Relaxed structures from a DFT study of atomic B adsorbed on Al-terminated Al3Ta(110)

They can include metastable forms and reference structures, such as a clean host or a free molecule. Learned potentials proposed many of the starting structures, and made any amorphous part.

A slab (Al66BTa18), relaxed in rev-vdW-DF2 with the first 48 atoms held:
85
Lattice="10.8783 0 0 -2.7196 12.8247 0 0 0 22.5" pbc="T T F"
Al 1.36 2.138 6
Al 4.079 2.138 6
Al 6.799 2.138 6
Al 9.518 2.138 6
Al -1.36 6.412 6
Al 1.36 6.412 6
Al 4.079 6.412 6
Al 6.799 6.412 6
Al -1.36 10.687 6
Al 1.36 10.687 6
Al 4.079 10.687 6
Al 6.799 10.687 6
Al 0 0 7.36
Ta 2.72 0 7.36
Al 5.439 0 7.36
Ta 8.159 0 7.36
Ta 0 4.275 7.36
Al 2.72 4.275 7.36
Ta 5.439 4.275 7.36
Al 8.159 4.275 7.36
Al 0 8.55 7.36
Ta 2.72 8.55 7.36
Al 5.439 8.55 7.36
Ta 8.159 8.55 7.36
Al 1.36 2.138 8.72
Al 4.079 2.138 8.72
Al 6.799 2.138 8.72
Al 9.518 2.138 8.72
Al -1.36 6.412 8.72
Al 1.36 6.412 8.72
Al 4.079 6.412 8.72
Al 6.799 6.412 8.72
Al -1.36 10.687 8.72
Al 1.36 10.687 8.72
Al 4.079 10.687 8.72
Al 6.799 10.687 8.72
Ta 0 0 10.079
Al 2.72 0 10.079
Ta 5.439 0 10.079
Al 8.159 0 10.079
Al 0 4.275 10.079
Ta 2.72 4.275 10.079
Al 5.439 4.275 10.079
Ta 8.159 4.275 10.079
Ta 0 8.55 10.079
Al 2.72 8.55 10.079
Ta 5.439 8.55 10.079
Al 8.159 8.55 10.079
Al 1.349 2.14 11.42
Al 4.068 2.131 11.418
Al 6.792 2.137 11.41
Al 9.512 2.141 11.414
Al 1.362 6.401 11.441
Al 4.082 6.404 11.4
Al 6.794 6.405 11.415
Al 9.51 6.412 11.409
Al -1.367 10.69 11.409
Al 1.36 10.697 11.441
Al 4.08 10.693 11.401
Al 6.794 10.695 11.415
Ta 8.149 0.015 12.786
Ta -0.023 4.298 12.805
Ta 5.429 4.26 12.784
Ta 2.676 8.547 12.778
Ta 8.107 8.551 12.764
Ta -0.025 12.802 12.805
Al -0.111 8.552 12.856
Al 10.862 0.007 13.007
Al 2.708 4.29 13.029
Al 8.141 4.273 13.007
Al 5.413 8.549 13.016
Al 2.705 12.804 13.033
Al 4.091 6.377 14.032
Al 4.091 10.719 14.032
Al 1.35 2.143 14.064
Al 4.061 2.128 14.056
Al 6.786 2.129 14.051
Al 9.515 2.152 14.056
Al 6.772 6.419 14.054
Al 9.476 6.432 14.063
Al -1.403 10.672 14.063
Al 6.771 10.681 14.053
Al 1.31 6.414 14.22
Al 1.31 10.684 14.224
B 1.339 8.55 14.482

A slab (Al66BTa18), relaxed in rev-vdW-DF2 with the first 48 atoms held:
85
Lattice="10.8783 0 0 -2.7196 12.8247 0 0 0 22.5" pbc="T T F"
Al 1.36 2.138 6
Al 4.079 2.138 6
Al 6.799 2.138 6
Al 9.518 2.138 6
Al -1.36 6.412 6
Al 1.36 6.412 6
Al 4.079 6.412 6
Al 6.799 6.412 6
Al -1.36 10.687 6
Al 1.36 10.687 6
Al 4.079 10.687 6
Al 6.799 10.687 6
Al 0 0 7.36
Ta 2.72 0 7.36
Al 5.439 0 7.36
Ta 8.159 0 7.36
Ta 0 4.275 7.36
Al 2.72 4.275 7.36
Ta 5.439 4.275 7.36
Al 8.159 4.275 7.36
Al 0 8.55 7.36
Ta 2.72 8.55 7.36
Al 5.439 8.55 7.36
Ta 8.159 8.55 7.36
Al 1.36 2.138 8.72
Al 4.079 2.138 8.72
Al 6.799 2.138 8.72
Al 9.518 2.138 8.72
Al -1.36 6.412 8.72
Al 1.36 6.412 8.72
Al 4.079 6.412 8.72
Al 6.799 6.412 8.72
Al -1.36 10.687 8.72
Al 1.36 10.687 8.72
Al 4.079 10.687 8.72
Al 6.799 10.687 8.72
Ta 0 0 10.079
Al 2.72 0 10.079
Ta 5.439 0 10.079
Al 8.159 0 10.079
Al 0 4.275 10.079
Ta 2.72 4.275 10.079
Al 5.439 4.275 10.079
Ta 8.159 4.275 10.079
Ta 0 8.55 10.079
Al 2.72 8.55 10.079
Ta 5.439 8.55 10.079
Al 8.159 8.55 10.079
Al 6.793 2.126 11.414
Al 9.504 2.135 11.415
Al 1.334 2.173 11.39
Al 4.092 2.154 11.406
Al -1.351 6.408 11.413
Al 1.373 6.399 11.408
Al 4.104 6.392 11.401
Al 6.819 6.41 11.413
Al -1.37 10.707 11.389
Al 4.064 10.675 11.408
Al 6.794 10.685 11.416
Al 1.354 10.669 11.559
Ta 2.665 0.096 12.736
Ta -0.003 4.285 12.792
Ta 5.455 4.271 12.786
Ta 2.807 8.467 12.767
Ta 8.225 8.566 12.793
Ta 5.405 12.81 12.803
Al 0.052 8.501 12.934
Al 10.845 0.02 12.992
Al 2.727 4.274 12.996
Al 8.163 4.27 13.015
Al 5.52 8.507 12.979
Al 2.65 12.707 13.15
Al 6.767 2.115 14.042
Al 1.322 2.177 14.037
Al 4.067 2.16 14.036
Al 4.136 6.378 14.043
Al 4.223 10.619 14.03
Al -1.221 10.72 14.018
Al 9.492 2.143 14.06
Al -1.335 6.411 14.059
Al 1.393 6.385 14.052
Al 6.846 6.402 14.06
Al 6.89 10.686 14.059
B 0.787 11.69 14.243
Al 1.724 9.938 14.625

A slab (Al66BTa18), relaxed in rev-vdW-DF2 with the first 48 atoms held:
85
Lattice="10.8783 0 0 -2.7196 12.8247 0 0 0 22.5" pbc="T T F"
Al 1.36 2.138 6
Al 4.079 2.138 6
Al 6.799 2.138 6
Al 9.518 2.138 6
Al -1.36 6.412 6
Al 1.36 6.412 6
Al 4.079 6.412 6
Al 6.799 6.412 6
Al -1.36 10.687 6
Al 1.36 10.687 6
Al 4.079 10.687 6
Al 6.799 10.687 6
Al 0 0 7.36
Ta 2.72 0 7.36
Al 5.439 0 7.36
Ta 8.159 0 7.36
Ta 0 4.275 7.36
Al 2.72 4.275 7.36
Ta 5.439 4.275 7.36
Al 8.159 4.275 7.36
Al 0 8.55 7.36
Ta 2.72 8.55 7.36
Al 5.439 8.55 7.36
Ta 8.159 8.55 7.36
Al 1.36 2.138 8.72
Al 4.079 2.138 8.72
Al 6.799 2.138 8.72
Al 9.518 2.138 8.72
Al -1.36 6.412 8.72
Al 1.36 6.412 8.72
Al 4.079 6.412 8.72
Al 6.799 6.412 8.72
Al -1.36 10.687 8.72
Al 1.36 10.687 8.72
Al 4.079 10.687 8.72
Al 6.799 10.687 8.72
Ta 0 0 10.079
Al 2.72 0 10.079
Ta 5.439 0 10.079
Al 8.159 0 10.079
Al 0 4.275 10.079
Ta 2.72 4.275 10.079
Al 5.439 4.275 10.079
Ta 8.159 4.275 10.079
Ta 0 8.55 10.079
Al 2.72 8.55 10.079
Ta 5.439 8.55 10.079
Al 8.159 8.55 10.079
Al 1.379 2.134 11.415
Al 4.091 2.141 11.415
Al 6.814 2.155 11.406
Al 9.54 2.158 11.399
Al 1.336 6.377 11.387
Al 4.091 6.394 11.404
Al 6.791 6.425 11.417
Al 9.505 6.417 11.415
Al -1.365 10.689 11.417
Al 1.349 10.666 11.388
Al 6.784 10.7 11.408
Al 4.074 10.706 11.559
Ta 2.667 8.45 12.738
Ta 8.246 0.085 12.768
Ta 0.005 4.272 12.785
Ta 5.449 4.271 12.793
Ta 8.124 8.57 12.803
Ta 0.067 12.803 12.792
Al 5.49 0.051 12.934
Al 0.082 0.039 12.976
Al 2.725 4.251 13.004
Al 8.166 4.301 13.01
Al -0.033 8.533 12.99
Al 5.372 8.665 13.148
Al 6.833 2.172 14.049
Al 9.574 2.171 14.037
Al 1.323 6.368 14.027
Al 4.068 6.38 14.031
Al 6.769 6.437 14.045
Al 1.505 10.653 14.019
Al 6.939 10.756 14.032
Al 1.409 2.137 14.064
Al 4.107 2.137 14.063
Al 9.492 6.415 14.064
Al -1.267 10.69 14.06
B 3.511 9.679 14.246
Al 4.44 11.436 14.624

A slab (Al66BTa18), relaxed in rev-vdW-DF2 with the first 48 atoms held:
85
Lattice="10.8783 0 0 -2.7196 12.8247 0 0 0 22.5" pbc="T T F"
Al 1.36 2.138 6
Al 4.079 2.138 6
Al 6.799 2.138 6
Al 9.518 2.138 6
Al -1.36 6.412 6
Al 1.36 6.412 6
Al 4.079 6.412 6
Al 6.799 6.412 6
Al -1.36 10.687 6
Al 1.36 10.687 6
Al 4.079 10.687 6
Al 6.799 10.687 6
Al 0 0 7.36
Ta 2.72 0 7.36
Al 5.439 0 7.36
Ta 8.159 0 7.36
Ta 0 4.275 7.36
Al 2.72 4.275 7.36
Ta 5.439 4.275 7.36
Al 8.159 4.275 7.36
Al 0 8.55 7.36
Ta 2.72 8.55 7.36
Al 5.439 8.55 7.36
Ta 8.159 8.55 7.36
Al 1.36 2.138 8.72
Al 4.079 2.138 8.72
Al 6.799 2.138 8.72
Al 9.518 2.138 8.72
Al -1.36 6.412 8.72
Al 1.36 6.412 8.72
Al 4.079 6.412 8.72
Al 6.799 6.412 8.72
Al -1.36 10.687 8.72
Al 1.36 10.687 8.72
Al 4.079 10.687 8.72
Al 6.799 10.687 8.72
Ta 0 0 10.079
Al 2.72 0 10.079
Ta 5.439 0 10.079
Al 8.159 0 10.079
Al 0 4.275 10.079
Ta 2.72 4.275 10.079
Al 5.439 4.275 10.079
Ta 8.159 4.275 10.079
Ta 0 8.55 10.079
Al 2.72 8.55 10.079
Ta 5.439 8.55 10.079
Al 8.159 8.55 10.079
Al 1.385 2.103 11.39
Al 4.093 2.139 11.415
Al 6.805 2.15 11.415
Al 9.506 2.122 11.407
Al 1.369 6.392 11.389
Al 4.084 6.415 11.416
Al 6.814 6.424 11.407
Al -1.374 10.7 11.408
Al 1.351 10.692 11.413
Al 4.059 10.689 11.413
Al 6.774 10.708 11.401
Al -1.355 6.431 11.556
Ta 0.053 4.179 12.737
Ta 8.141 0.003 12.786
Ta 5.471 4.291 12.804
Ta 2.654 8.533 12.794
Ta 8.07 8.63 12.767
Ta 0.002 12.814 12.791
Al -0.053 8.599 12.932
Al 5.434 0.004 13.016
Al 2.751 4.255 12.992
Al 5.358 8.593 12.978
Al 8.15 12.823 12.997
Al 8.227 4.392 13.148
Al 1.395 2.096 14.037
Al 9.529 2.113 14.036
Al 6.828 2.16 14.042
Al 1.215 6.381 14.019
Al 6.657 6.48 14.029
Al 6.741 10.721 14.043
Al 4.104 2.132 14.06
Al 3.986 6.415 14.058
Al -1.395 10.713 14.053
Al 1.333 10.688 14.06
Al 4.031 10.697 14.06
B -0.789 5.403 14.25
Al 9.158 7.158 14.622
